Relaxed crystal structures

Au4In3Sn2 (P63/mmc), relaxed in r2SCAN:
{"group": "P6_3/mmc", "cell": {"a": 4.416, "c": 24.539}, "sites": [["Au", "4f", "1/3", "2/3", 0.0794], ["Au", "4f", "1/3", "2/3", 0.1939], ["In", "4f", "2/3", "1/3", 0.0377], ["Sn", "4e", 0, 0, 0.138], ["In", "2d", "2/3", "1/3", 0.25]]}

LiIn2 (F-43m), relaxed in r2SCAN:
{"group": "F-43m", "cell": {"a": 6.698}, "sites": [["In", "4a", 0, 0, 0], ["In", "4c", 0.25, 0.25, 0.25], ["Li", "4b", 0.5, 0.5, 0.5]]}

LiIn2 (P63/mmc), relaxed in r2SCAN:
{"group": "P6_3/mmc", "cell": {"a": 4.827, "c": 7.169}, "sites": [["Li", "2b", 0, 0, 0.25], ["In", "4f", "1/3", "2/3", 0.0414]]}

LiIn2 (P63/mmc), relaxed in r2SCAN:
{"group": "P6_3/mmc", "cell": {"a": 4.964, "c": 7.235}, "sites": [["In", "4f", "1/3", "2/3", 0.0416], ["Li", "2a", 0, 0, 0]]}

Ag4In3Sn2 (P63/mmc), relaxed in r2SCAN:
{"group": "P6_3/mmc", "cell": {"a": 4.448, "c": 24.535}, "sites": [["Ag", "4f", "1/3", "2/3", 0.0814], ["Ag", "4f", "1/3", "2/3", 0.1941], ["In", "4f", "2/3", "1/3", 0.037], ["Sn", "4e", 0, 0, 0.1367], ["In", "2d", "2/3", "1/3", 0.25]]}

AgSn (P63/mmc), relaxed in r2SCAN:
{"group": "P6_3/mmc", "cell": {"a": 4.376, "c": 5.577}, "sites": [["Ag", "2a", 0, 0, 0], ["Sn", "2c", "1/3", "2/3", 0.25]]}

Au3In2Bi (R-3m), relaxed in r2SCAN:
{"group": "R-3m", "cell": {"a": 4.239, "c": 27.351}, "sites": [["Bi", "3a", 0, 0, 0], ["Au", "3b", 0, 0, 0.5], ["Au", "6c", 0, 0, 0.3952], ["In", "6c", 0, 0, 0.2196]]}

Au3In2Bi (P63mc), relaxed in r2SCAN:
{"group": "P6_3mc", "cell": {"a": 4.202, "c": 18.503}, "sites": [["In", "2a", 0, 0, 0], ["Au", "2b", "1/3", "2/3", 0.0809], ["In", "2b", "2/3", "1/3", 0.1604], ["Au", "2a", 0, 0, 0.2375], ["Bi", "2b", "1/3", "2/3", 0.3302], ["Au", "2b", "2/3", "1/3", 0.4214]]}
